Relaxed structures from a DFT study of La on C's site in SiC (P63mc)

They can include metastable forms and reference structures, such as a clean host or a free molecule. Learned potentials proposed many of the starting structures, and made any amorphous part.

A periodic cell (C47LaSi48, charge +3, atomic moments summing to 1.1 μB), relaxed in r2SCAN:
96
Lattice="0 0 10.0772 9.2335 5.3309 0 0 10.6619 0" pbc="T T T"
Si 1.56 7.993 -0.001
Si 4.616 8.012 0.001
Si 6.158 10.691 0
Si 7.703 13.328 0.001
C 1.628 2.723 1.803
C 4.646 2.69 1.866
C 0.018 5.341 1.876
C 3.108 5.352 1.866
C 6.181 5.351 1.894
C 1.561 8.001 1.879
C 4.634 8.02 1.885
C 7.7 8.031 1.864
C 0.028 10.657 1.864
C 3.091 10.681 1.875
C 6.166 10.687 1.88
C 7.718 13.339 1.885
Si 0.08 1.829 2.146
Si 1.571 4.481 2.475
Si 4.637 4.46 2.497
Si 0.021 7.115 2.498
Si 3.102 7.119 2.493
Si 6.162 7.13 2.493
Si 1.572 9.77 2.491
Si 4.629 9.797 2.498
Si 7.703 9.812 2.491
Si 3.122 12.457 2.475
Si 6.172 12.463 2.493
Si 7.713 15.108 2.493
C 1.579 4.52 4.375
C 4.638 4.46 4.394
C 0.023 7.1 4.396
C 3.115 7.099 4.385
C 6.134 7.122 4.416
C 1.628 9.716 4.386
C 4.617 9.808 4.397
C 7.685 9.886 4.386
C 3.159 12.444 4.375
C 6.162 12.485 4.385
C 7.693 15.089 4.417
La 8.783 6.864 4.862
Si 4.673 2.702 5.032
Si 0.019 5.348 5.042
Si 3.133 5.37 5.032
Si 1.607 7.914 5.029
Si 4.556 8.034 5.05
Si 3.098 10.679 5.042
Si 6.112 10.772 5.029
Si 7.693 13.266 5.049
Si 1.904 2.882 5.088
Si 6.137 5.326 5.064
Si 6.948 8.514 5.322
Si 0.074 9.77 5.321
C 1.535 2.671 6.901
C 4.625 2.679 6.909
C 0.004 5.342 6.915
C 3.089 5.341 6.908
C 6.147 5.332 6.93
C 1.56 7.981 6.923
C 4.592 8.005 6.936
C 3.083 10.67 6.915
C 6.146 10.697 6.923
C 7.684 13.312 6.936
C 7.652 8.021 6.971
C 9.227 15.955 6.97
Si 0.002 3.591 7.551
Si 3.115 3.581 7.55
Si 1.556 6.211 7.561
Si 4.612 6.233 7.567
Si 7.653 6.202 7.593
Si 0.002 8.814 7.612
Si 3.073 8.893 7.569
Si 6.089 8.932 7.613
Si 1.566 11.543 7.551
Si 4.612 11.577 7.561
Si 7.694 11.551 7.57
Si 6.16 14.213 7.567
C 1.55 0.904 9.428
C 0.014 3.565 9.428
C 3.114 3.581 9.417
C 1.554 6.223 9.444
C 4.622 11.57 9.444
C 6.177 3.568 9.451
C 4.635 6.239 9.45
C 7.708 6.232 9.456
C 0.016 8.869 9.468
C 3.083 8.901 9.453
C 6.144 8.916 9.469
C 7.705 11.555 9.453
Si 1.584 2.697 10
Si 7.691 8.026 10.035
Si 0.019 10.653 10.035
Si 4.637 2.683 10.061
Si 0.013 5.345 10.063
Si 3.098 5.349 10.06
Si 6.162 5.341 10.076
Si 3.091 10.676 10.063

A periodic cell (C47LaSi48, charge +2, atomic moments summing to 0.6 μB), relaxed in r2SCAN:
96
Lattice="0 0 10.0772 9.2335 5.3309 0 0 10.6619 0" pbc="T T T"
Si 6.137 5.312 0.016
Si 1.53 7.964 0.015
Si 4.59 7.984 0.017
Si 7.679 7.989 0.001
Si 6.13 10.658 0.015
Si 7.677 13.299 0.016
Si 9.227 15.97 0
C 1.642 2.717 1.77
C 3.09 5.331 1.87
C 6.156 5.324 1.913
C 1.536 7.973 1.894
C 4.61 7.993 1.899
C 7.7 7.994 1.902
C 9.225 10.642 1.884
C 0.009 10.654 1.901
C 3.064 10.652 1.884
C 6.141 10.658 1.894
C 4.631 13.324 1.87
C 7.695 13.311 1.898
Si 0.144 1.851 2.316
Si 4.61 4.43 2.508
Si 1.556 4.455 2.479
Si 3.076 7.091 2.508
Si 6.144 7.108 2.512
Si 1.539 9.747 2.509
Si 4.6 9.77 2.511
Si 7.679 9.772 2.51
Si 3.105 12.435 2.479
Si 6.148 12.434 2.507
Si 9.229 12.414 2.51
Si 7.695 15.082 2.512
C 4.595 4.421 4.403
C 1.554 4.49 4.375
C 3.072 7.063 4.401
C 6.057 7.093 4.44
C 1.595 9.683 4.402
C 4.578 9.774 4.408
C 7.651 9.852 4.403
C 3.134 12.417 4.375
C 6.122 12.445 4.4
C 9.22 12.393 4.407
C 7.641 15.017 4.44
La 8.592 6.735 4.872
Si 1.717 2.76 4.968
Si 3.085 5.323 5.036
Si 1.569 7.879 5.041
Si 9.231 10.635 5.045
Si 3.06 10.662 5.045
Si 6.075 10.736 5.041
Si 4.621 13.324 5.037
Si 6.08 5.279 5.082
Si 4.508 8.001 5.064
Si 7.654 13.221 5.064
Si 6.901 8.495 5.348
Si 0.045 9.721 5.346
C 1.502 2.637 6.88
C 3.055 5.308 6.914
C 6.112 5.298 6.949
C 1.526 7.947 6.939
C 3.048 10.64 6.923
C 9.206 10.636 6.923
C 6.112 10.663 6.939
C 4.592 13.307 6.914
C 4.553 7.974 6.954
C 7.61 7.991 6.995
C 7.651 13.273 6.954
C 9.194 15.913 6.994
Si 3.064 3.538 7.531
Si 1.523 6.173 7.569
Si 4.574 6.2 7.578
Si 7.624 6.171 7.616
Si 3.037 8.866 7.582
Si 6.057 8.898 7.636
Si 9.21 8.877 7.551
Si 1.527 11.523 7.551
Si 4.576 11.547 7.569
Si 7.664 11.513 7.582
Si 9.203 14.113 7.633
Si 6.125 14.176 7.578
C 3.092 3.554 9.403
C 9.221 8.863 9.436
C 1.522 11.538 9.435
C 1.525 6.193 9.455
C 4.608 6.211 9.463
C 7.679 6.202 9.48
C 3.053 8.871 9.466
C 6.122 8.882 9.492
C 4.594 11.539 9.454
C 7.677 11.524 9.466
C 6.151 14.2 9.462
C 9.222 14.175 9.49
Si 1.565 2.672 10.003
Si 3.072 5.314 10.064
Si 3.058 10.649 10.073
Si 9.219 10.639 10.073
Si 4.606 13.318 10.064

A periodic cell (C47LaSi48, charge +1, atomic moments summing to 1.1 μB), relaxed in r2SCAN:
96
Lattice="0 0 10.0772 9.2335 5.3309 0 0 10.6619 0" pbc="T T T"
Si 1.53 2.683 0.006
Si 4.61 2.674 0.026
Si 3.071 5.347 0.025
Si 6.144 5.338 0.005
Si 9.211 5.321 0.006
Si 1.523 7.989 0.027
Si 3.066 10.662 0.03
Si 9.217 10.659 0.005
Si 7.673 13.316 0.025
C 7.581 8.056 1.801
C 1.51 2.692 1.896
C 4.585 2.681 1.908
C 6.136 5.342 1.888
C 9.193 5.335 1.896
C 3.06 5.351 1.904
C 1.504 8.007 1.909
C 4.575 8.018 1.878
C 3.044 10.676 1.919
C 6.112 10.681 1.877
C 9.21 10.664 1.888
C 7.663 13.326 1.906
Si 9.099 7.179 2.345
Si 3.046 1.797 2.53
Si 7.662 4.443 2.521
Si 1.519 4.463 2.52
Si 4.598 4.461 2.523
Si 3.048 7.127 2.522
Si 6.096 7.121 2.489
Si 1.501 9.78 2.53
Si 4.588 9.785 2.52
Si 7.647 9.809 2.488
Si 6.119 12.447 2.523
Si 9.202 12.434 2.524
C 7.607 4.399 4.408
C 1.536 4.538 4.405
C 4.627 4.473 4.409
C 3.067 7.143 4.409
C 6.05 7.105 4.382
C 1.552 9.737 4.438
C 4.599 9.781 4.415
C 7.638 9.865 4.381
C 3.104 12.437 4.438
C 6.115 12.429 4.41
C 9.205 12.406 4.409
La 0.504 1.473 5.011
Si 4.571 8.017 5.045
Si 7.446 8.141 4.97
Si 6.112 10.691 5.046
Si 9.205 10.659 5.049
Si 4.66 2.706 5.077
Si 6.136 5.349 5.051
Si 3.124 5.416 5.059
Si 1.527 7.928 5.075
Si 3.099 10.643 5.077
Si 7.641 13.24 5.061
Si 2.315 3.192 5.362
Si 9.164 15.04 5.366
C 6.149 5.323 6.935
C 4.613 8 6.923
C 7.712 7.977 6.878
C 6.147 10.655 6.924
C 9.231 10.659 6.934
C 1.592 2.681 7.017
C 3.092 5.364 6.961
C 1.558 7.961 6.968
C 0.004 10.598 7.021
C 3.085 10.651 6.954
C 4.649 13.317 6.97
C 7.668 13.286 6.963
Si 6.146 8.884 7.526
Si 0.003 3.569 7.56
Si 3.148 3.592 7.625
Si 1.549 6.207 7.593
Si 4.622 6.24 7.579
Si 7.675 6.2 7.564
Si 3.08 8.865 7.585
Si 1.58 11.522 7.634
Si 4.629 11.549 7.587
Si 7.676 11.528 7.579
Si 9.228 14.123 7.627
Si 6.167 14.203 7.593
C 7.684 6.226 9.447
C 6.121 8.901 9.409
C 9.217 8.883 9.443
C 1.527 0.892 9.493
C 3.086 3.574 9.498
C 6.15 3.561 9.478
C 1.525 6.213 9.477
C 4.611 6.231 9.466
C 3.054 8.891 9.472
C 7.678 11.542 9.467
C 4.594 11.559 9.472
C 9.217 14.192 9.498
Si 7.646 8.018 10.022
Si 4.597 8.009 10.072
Si 6.13 10.665 10.072

A periodic cell (C47LaSi48, charge -1), relaxed in r2SCAN:
96
Lattice="0 0 10.0772 9.2335 5.3309 0 0 10.6619 0" pbc="T T T"
Si 1.552 7.963 0.001
Si 4.638 13.313 0
Si 7.709 13.298 0.001
Si 0.049 1.747 1.493
C 7.638 8.005 1.771
C 1.611 2.685 1.869
C 0.011 5.308 1.869
C 3.093 5.315 1.881
C 6.162 5.311 1.869
C 1.551 7.961 1.882
C 4.597 7.992 1.869
C 0.022 10.573 1.858
C 3.083 10.654 1.876
C 6.152 10.659 1.873
C 4.639 13.312 1.883
C 7.708 13.308 1.886
Si 1.556 4.432 2.52
Si 4.626 4.42 2.507
Si 0.011 7.084 2.506
Si 3.082 7.08 2.519
Si 6.113 7.094 2.464
Si 1.566 9.731 2.509
Si 4.616 9.766 2.505
Si 7.686 9.772 2.47
Si 3.101 12.426 2.519
Si 6.17 12.428 2.52
Si 7.704 15.085 2.509
La 8.639 7.228 3.955
C 1.573 4.443 4.41
C 4.644 4.418 4.396
C 0.015 7.077 4.396
C 3.099 7.055 4.406
C 6.09 7.092 4.385
C 1.655 9.637 4.393
C 4.614 9.777 4.378
C 7.714 9.78 4.368
C 3.162 12.412 4.404
C 6.196 12.433 4.41
C 7.726 15.101 4.409
Si 0.025 5.307 5.023
Si 3.111 5.302 5.029
Si 6.163 5.311 5.029
Si 1.577 7.91 5.029
Si 3.106 10.643 5.018
Si 4.667 13.309 5.028
Si 7.726 13.317 5.03
Si 1.692 2.663 5.135
Si 4.577 8.015 5.06
Si 6.135 10.664 5.058
Si 0.167 10.391 5.18
Si 6.934 8.438 5.414
C 0.005 5.313 6.899
C 3.096 5.31 6.916
C 6.16 5.313 6.9
C 1.549 7.956 6.918
C 3.097 10.642 6.901
C 4.637 13.32 6.915
C 7.712 13.309 6.915
C 1.6 2.662 6.996
C 4.57 7.969 6.955
C 7.725 7.959 7.007
C 0.03 10.583 7.017
C 6.152 10.706 6.955
Si 0.036 3.546 7.533
Si 1.556 6.187 7.546
Si 7.707 6.167 7.535
Si 1.572 11.527 7.546
Si 6.177 14.192 7.545
Si 3.123 3.552 7.57
Si 4.619 6.207 7.555
Si 0.015 8.817 7.581
Si 3.064 8.866 7.564
Si 6.102 8.907 7.56
Si 7.701 11.542 7.556
Si 4.62 11.559 7.566
C 0.022 3.582 9.393
C 3.132 3.558 9.445
C 1.561 6.194 9.44
C 4.632 6.206 9.446
C 7.674 6.164 9.392
C 6.125 8.893 9.437
C 1.594 11.512 9.407
C 7.707 11.53 9.45
C 6.179 14.19 9.441
C 0.016 8.815 9.45
C 3.072 8.871 9.453
C 4.618 11.544 9.454
Si 1.563 2.654 10.003
Si 7.703 7.976 9.958
Si 0.019 10.631 10
Si 0.018 5.317 10.054
Si 3.098 5.316 10.075
Si 6.163 5.303 10.051
Si 4.612 7.987 10.06
Si 3.089 10.646 10.067
Si 6.157 10.653 10.064

A periodic cell (C47LaSi48, charge +1, atomic moments summing to 1.1 μB), relaxed in r2SCAN:
96
Lattice="0 0 10.0772 9.2335 5.3309 0 0 10.6619 0" pbc="T T T"
Si 6.166 5.343 0.005
Si 1.557 7.997 0.001
Si 4.623 8.018 0.002
Si 6.16 10.686 0.002
Si 7.711 13.332 0.002
C 1.648 2.735 1.781
C 4.662 2.695 1.859
C 0.024 5.341 1.864
C 3.12 5.364 1.859
C 6.187 5.355 1.894
C 1.568 8.007 1.881
C 4.642 8.025 1.884
C 7.723 8.033 1.867
C 0.041 10.677 1.866
C 3.093 10.687 1.864
C 6.174 10.691 1.881
C 7.727 13.344 1.884
Si 0.133 1.859 2.344
Si 1.585 4.487 2.467
Si 4.644 4.464 2.498
Si 0.029 7.112 2.497
Si 3.11 7.129 2.505
Si 6.183 7.14 2.501
Si 1.565 9.787 2.496
Si 4.629 9.806 2.497
Si 7.714 9.799 2.497
Si 3.134 12.466 2.467
Si 6.185 12.465 2.505
Si 7.731 15.122 2.5
C 1.603 4.539 4.36
C 4.631 4.456 4.391
C 0.026 7.081 4.383
C 3.111 7.118 4.394
C 6.118 7.114 4.409
C 1.617 9.748 4.381
C 4.601 9.82 4.383
C 7.708 9.862 4.381
C 3.188 12.456 4.36
C 6.177 12.471 4.394
C 7.676 15.079 4.408
Si 1.775 2.808 4.929
Si 0.032 5.334 5.024
Si 3.127 5.376 5.021
La 8.719 6.814 4.969
Si 1.585 7.93 5.037
Si 3.091 10.698 5.024
Si 6.116 10.744 5.037
Si 4.675 13.355 5.022
Si 6.129 5.321 5.052
Si 4.569 8.05 5.054
Si 7.713 13.269 5.054
Si 6.909 8.53 5.34
Si 0.065 9.727 5.339
C 1.525 2.665 6.846
C 4.619 2.678 6.9
C 0.003 5.339 6.91
C 3.085 5.336 6.9
C 6.146 5.331 6.929
C 1.567 7.968 6.94
C 4.577 7.998 6.947
C 3.081 10.671 6.909
C 6.139 10.71 6.94
C 7.67 13.302 6.947
C 7.642 8.023 6.998
C 9.225 15.944 6.997
Si 0.002 3.58 7.538
Si 3.09 3.567 7.511
Si 1.557 11.549 7.538
Si 1.558 6.207 7.557
Si 4.606 6.231 7.563
Si 7.651 6.2 7.616
Si 0 8.809 7.596
Si 3.069 8.888 7.569
Si 6.085 8.933 7.596
Si 4.61 11.582 7.557
Si 7.687 11.55 7.569
Si 6.155 14.209 7.563
C 1.551 0.91 9.422
C 0.019 3.563 9.422
C 3.112 3.58 9.393
C 6.178 3.57 9.449
C 1.555 6.223 9.444
C 4.636 6.241 9.449
C 4.623 11.572 9.444
C 7.707 6.233 9.472
C 0.018 8.87 9.465
C 3.083 8.904 9.454
C 6.147 8.916 9.466
C 7.708 11.555 9.454
Si 1.584 2.698 10.007
Si 4.635 2.687 10.053
Si 0.015 5.339 10.06
Si 3.1 5.346 10.053
Si 7.702 8.025 10.056
Si 0.023 10.663 10.056
Si 3.087 10.681 10.06

A periodic cell (C47LaSi48, charge +2, atomic moments summing to 0.6 μB), relaxed in r2SCAN:
96
Lattice="0 0 10.0772 9.2335 5.3309 0 0 10.6619 0" pbc="T T T"
Si 6.167 5.344 0.006
Si 1.561 7.995 0.002
Si 4.62 8.016 0.004
Si 6.16 10.691 0.003
Si 7.708 13.331 0.004
C 1.659 2.741 1.772
C 4.661 2.697 1.854
C 0.023 5.345 1.87
C 3.122 5.363 1.854
C 6.19 5.357 1.901
C 1.569 8.005 1.881
C 4.642 8.025 1.886
C 7.727 8.033 1.879
C 0.043 10.68 1.879
C 3.096 10.684 1.87
C 6.173 10.693 1.882
C 7.727 13.345 1.885
Si 0.15 1.869 2.324
Si 1.587 4.488 2.464
Si 4.644 4.464 2.494
Si 0.028 7.116 2.495
Si 3.11 7.123 2.493
Si 6.181 7.142 2.498
Si 1.57 9.78 2.493
Si 4.633 9.803 2.496
Si 7.711 9.806 2.493
Si 3.136 12.467 2.464
Si 6.18 12.469 2.493
Si 7.732 15.118 2.498
C 1.593 4.533 4.358
C 4.634 4.458 4.39
C 0.023 7.097 4.393
C 3.112 7.098 4.386
C 6.109 7.127 4.423
C 1.63 9.718 4.388
C 4.615 9.808 4.394
C 7.687 9.886 4.389
C 3.179 12.45 4.358
C 6.161 12.483 4.385
C 7.686 15.065 4.423
Si 1.769 2.803 4.936
Si 4.66 2.699 5.022
Si 0.032 5.339 5.031
Si 3.123 5.359 5.022
La 8.676 6.795 4.952
Si 1.607 7.912 5.027
Si 4.547 8.035 5.05
Si 3.096 10.695 5.031
Si 6.111 10.773 5.027
Si 7.691 13.258 5.049
Si 6.125 5.319 5.062
Si 6.93 8.531 5.332
Si 0.079 9.747 5.33
C 1.521 2.662 6.85
C 4.622 2.678 6.899
C 0.004 5.338 6.909
C 3.086 5.338 6.899
C 6.145 5.331 6.933
C 1.558 7.978 6.924
C 4.585 8.006 6.939
C 3.08 10.672 6.909
C 6.143 10.697 6.925
C 7.681 13.306 6.94
C 7.629 8.03 6.994
C 9.224 15.93 6.993
Si 0.003 3.581 7.541
Si 3.09 3.567 7.512
Si 1.558 11.549 7.542
Si 1.555 6.205 7.554
Si 4.606 6.231 7.564
Si 7.648 6.199 7.615
Si 0 8.809 7.625
Si 3.068 8.896 7.567
Si 6.084 8.933 7.626
Si 7.694 11.546 7.568
Si 4.607 11.58 7.555
Si 6.156 14.21 7.564
C 1.552 0.909 9.424
C 0.018 3.564 9.424
C 3.116 3.582 9.389
C 6.182 3.571 9.448
C 1.557 6.225 9.44
C 4.639 6.243 9.448
C 4.625 11.572 9.44
C 7.709 6.234 9.472
C 0.019 8.872 9.479
C 3.084 8.903 9.451
C 6.149 8.917 9.48
C 7.708 11.556 9.452
Si 1.589 2.701 10
Si 4.636 2.689 10.049
Si 3.102 5.345 10.049
Si 0.017 5.342 10.059
Si 7.707 8.024 10.064
Si 0.025 10.668 10.063
Si 3.09 10.68 10.06

A periodic cell (C47LaSi48, charge +4, atomic moments summing to 0.5 μB), relaxed in r2SCAN:
96
Lattice="0 0 10.0772 9.2335 5.3309 0 0 10.6619 0" pbc="T T T"
Si 6.165 5.342 0.009
Si 1.568 7.997 0.005
Si 4.621 8.009 0.007
Si 6.166 10.696 0.005
Si 7.703 13.335 0.007
C 1.669 2.747 1.774
C 0.046 0.038 1.916
C 4.661 2.698 1.852
C 0.024 5.351 1.874
C 3.123 5.362 1.851
C 6.191 5.358 1.908
C 1.57 8.01 1.882
C 4.648 8.023 1.888
C 7.745 8.027 1.916
C 3.102 10.681 1.874
C 6.178 10.691 1.883
C 7.728 13.35 1.888
Si 0.166 1.879 2.234
Si 1.588 4.502 2.456
Si 4.642 4.463 2.49
Si 0.028 7.126 2.493
Si 3.111 7.123 2.481
Si 6.174 7.136 2.502
Si 1.582 9.778 2.498
Si 4.641 9.798 2.494
Si 7.714 9.817 2.498
Si 3.148 12.461 2.456
Si 6.18 12.47 2.481
Si 7.723 15.115 2.502
C 1.579 4.528 4.354
C 4.627 4.454 4.389
C 0.014 7.115 4.399
C 3.105 7.086 4.376
C 6.112 7.128 4.434
C 1.623 9.721 4.395
C 4.625 9.792 4.4
C 7.686 9.88 4.395
C 3.166 12.441 4.354
C 6.146 12.483 4.376
C 7.686 15.066 4.434
Si 1.809 2.828 4.942
La 8.654 6.778 4.908
Si 4.656 2.699 5.026
Si 0.025 5.348 5.043
Si 3.122 5.356 5.025
Si 1.613 7.896 5.024
Si 4.529 8.018 5.048
Si 3.1 10.684 5.043
Si 6.101 10.786 5.024
Si 7.665 13.25 5.047
Si 6.107 5.309 5.08
Si 6.914 8.55 5.339
Si 0.086 9.721 5.339
C 1.496 2.648 6.819
C 4.623 2.672 6.898
C 0.004 5.342 6.911
C 3.082 5.342 6.898
C 6.141 5.329 6.939
C 1.546 7.993 6.919
C 4.596 8.004 6.935
C 3.083 10.669 6.911
C 6.15 10.68 6.919
C 7.686 13.315 6.935
C 7.638 8.023 6.971
C 9.223 15.941 6.971
Si 3.098 3.572 7.51
Si 9.232 8.92 7.537
Si 1.563 11.541 7.537
Si 1.549 6.21 7.558
Si 4.606 6.227 7.572
Si 7.639 6.194 7.616
Si 3.071 8.9 7.57
Si 7.699 11.546 7.571
Si 4.608 11.573 7.558
Si 9.229 14.143 7.65
Si 6.152 14.212 7.572
Si 6.085 8.927 7.65
C 1.556 0.909 9.421
C 0.021 3.567 9.421
C 3.111 3.579 9.384
C 1.556 6.231 9.439
C 4.631 11.568 9.44
C 6.18 3.572 9.451
C 4.64 6.24 9.451
C 7.712 6.235 9.473
C 0.02 8.886 9.496
C 3.09 8.9 9.451
C 6.161 8.911 9.497
C 7.709 11.562 9.451
Si 1.593 2.703 9.984
Si 4.638 2.685 10.045
Si 3.1 5.349 10.045
Si 0.028 0.018 10.06
Si 0.017 5.35 10.059
Si 7.718 8.021 10.06
Si 3.097 10.676 10.059

A periodic cell (C91LaSi92, charge -1), relaxed in r2SCAN:
184
Lattice="1.5389 7.9964 10.0772 10.7724 7.9964 0 -9.2335 10.6619 0" pbc="T T T"
Si 3.075 5.331 0.005
Si 6.149 5.33 0.001
Si -4.62 7.993 0.004
Si -1.543 7.988 0.006
Si 1.536 7.992 0.004
Si 4.61 8.002 0.001
Si -0.002 10.648 0.001
Si -3.082 10.66 0.013
Si 3.077 10.663 0.006
Si -4.622 13.333 0
Si -1.548 13.334 -0.001
Si 4.619 13.331 0
Si 0.032 1.796 1.554
C 1.607 2.705 1.887
C 0.004 5.324 1.881
C 3.085 5.337 1.893
C -4.627 7.994 1.89
C -1.548 7.987 1.892
C 1.539 7.991 1.892
C 4.616 8.002 1.888
C 7.678 7.99 1.865
C -6.16 10.669 1.879
C -3.084 10.658 1.897
C -0.006 10.655 1.888
C 3.071 10.661 1.89
C 6.137 10.67 1.872
C 9.177 10.676 1.864
C -4.611 13.328 1.89
C -1.539 13.323 1.886
C 1.537 13.318 1.874
C 4.608 13.33 1.879
C 7.685 13.323 1.881
C -3.077 15.991 1.891
C -0.002 15.975 1.879
C 3.071 15.996 1.883
C 1.519 18.606 1.867
Si -1.542 4.452 2.501
Si 1.552 4.457 2.532
Si -3.091 7.104 2.525
Si -0.003 7.103 2.517
Si 3.082 7.112 2.521
Si 6.146 7.101 2.513
Si -4.625 9.772 2.522
Si -1.545 9.764 2.52
Si 1.533 9.769 2.518
Si 4.608 9.777 2.524
Si 7.649 9.765 2.487
Si -6.138 12.442 2.533
Si -3.075 12.438 2.521
Si -0.001 12.433 2.514
Si 3.074 12.438 2.515
Si 6.139 12.447 2.512
Si -4.614 15.104 2.523
Si -1.541 15.094 2.526
Si 1.539 15.089 2.508
Si 4.606 15.103 2.524
Si -0.034 17.737 2.489
Si 3.082 17.769 2.504
La 1.036 20.147 4.093
C 1.576 4.497 4.422
C -0.003 7.106 4.408
C 3.088 7.126 4.411
C 7.643 9.735 4.39
C -4.626 9.774 4.414
C -1.548 9.764 4.409
C 1.53 9.771 4.408
C 4.61 9.783 4.413
C -6.092 12.443 4.424
C -3.06 12.432 4.413
C -0.002 12.426 4.406
C 3.071 12.43 4.407
C 6.108 12.463 4.385
C 9.267 12.475 4.375
C -4.604 15.108 4.417
C -1.533 15.089 4.418
C 1.538 15.055 4.382
C 4.6 15.106 4.414
C 7.672 15.104 4.413
C -0.064 17.745 4.391
C -3.089 17.76 4.405
C 3.119 17.794 4.379
Si 0.017 5.334 5.04
Si -1.556 7.983 5.024
Si 1.537 7.995 5.027
Si 4.619 8.01 5.028
Si -3.083 10.656 5.032
Si -0.011 10.654 5.027
Si 3.071 10.659 5.03
Si -4.582 13.332 5.045
Si -1.531 13.318 5.035
Si 1.535 13.309 5.024
Si 4.595 13.336 5.032
Si -6.128 16.018 5.042
Si -3.065 15.983 5.039
Si 6.137 15.993 5.037
Si 4.624 18.675 5.046
Si 6.138 10.708 5.074
Si 7.653 13.316 5.065
Si 0.032 15.956 5.078
Si 3.042 15.975 5.069
Si -1.584 18.633 5.06
Si 3.222 21.408 5.136
Si 8.517 11.094 5.367
Si 1.549 17.826 5.372
C 1.538 7.992 6.91
C -3.088 10.656 6.918
C -0.009 10.659 6.91
C 3.066 10.661 6.912
C -4.602 13.331 6.933
C -1.54 13.316 6.921
C 1.535 13.334 6.908
C 4.615 13.32 6.922
C 10.765 13.323 6.923
C -6.143 16 6.928
C -3.079 15.991 6.928
C 6.145 16.002 6.925
C 9.224 15.989 6.903
C -4.607 18.65 6.907
C -1.541 18.654 6.938
C 4.606 18.662 6.931
C 6.109 10.644 6.963
C 7.678 13.376 6.962
C -0.038 15.957 6.971
C 3.11 15.962 6.966
C 1.539 18.683 7.012
C 0.023 21.312 7.005
C 3.128 21.355 7.005
Si -0.014 8.877 7.519
Si 3.089 8.879 7.524
Si -1.551 11.545 7.542
Si 1.531 11.561 7.524
Si -7.693 16.875 7.545
Si 7.688 16.877 7.544
Si 4.6 11.55 7.561
Si 7.651 11.576 7.554
Si -3.067 14.213 7.56
Si -0.01 14.196 7.57
Si 3.085 14.2 7.566
Si 6.14 14.234 7.569
Si 9.224 14.224 7.559
Si 1.537 16.833 7.559
Si -4.612 16.885 7.555
Si -1.548 16.866 7.576
Si 4.615 16.878 7.569
Si -3.092 19.546 7.571
Si -0.008 19.544 7.589
Si 6.153 19.549 7.555
Si 3.086 19.565 7.577
Si 1.557 22.214 7.572
Si 4.65 22.231 7.589
C 3.118 8.867 9.394
C -1.55 11.55 9.426
C 1.538 11.59 9.395
C 4.622 11.564 9.44
C 7.683 16.882 9.441
C 10.731 16.859 9.389
C 6.15 19.55 9.448
C 3.077 24.872 9.43
C -3.074 14.216 9.453
C -0.002 14.207 9.461
C 3.079 14.213 9.458
C 6.146 14.224 9.462
C 9.23 14.21 9.451
C -4.612 16.882 9.451
C -1.544 16.882 9.466
C 1.534 16.862 9.469
C 4.612 16.887 9.461
C -3.072 19.547 9.46
C -0.006 19.543 9.472
C 3.079 19.544 9.464
C -1.553 22.22 9.464
C 1.538 22.213 9.46
C 4.633 22.224 9.471
Si 1.535 8.022 10.01
Si 0.015 10.647 10.009
Si 3.071 10.659 10.018
Si 9.219 15.987 10.047
Si -1.54 13.319 10.071
Si 1.542 13.329 10.065
Si -4.609 18.659 10.063
Si 7.691 18.661 10.059
Si 3.082 21.325 10.072
Si 1.541 23.99 10.068
Si 4.616 23.998 10.075
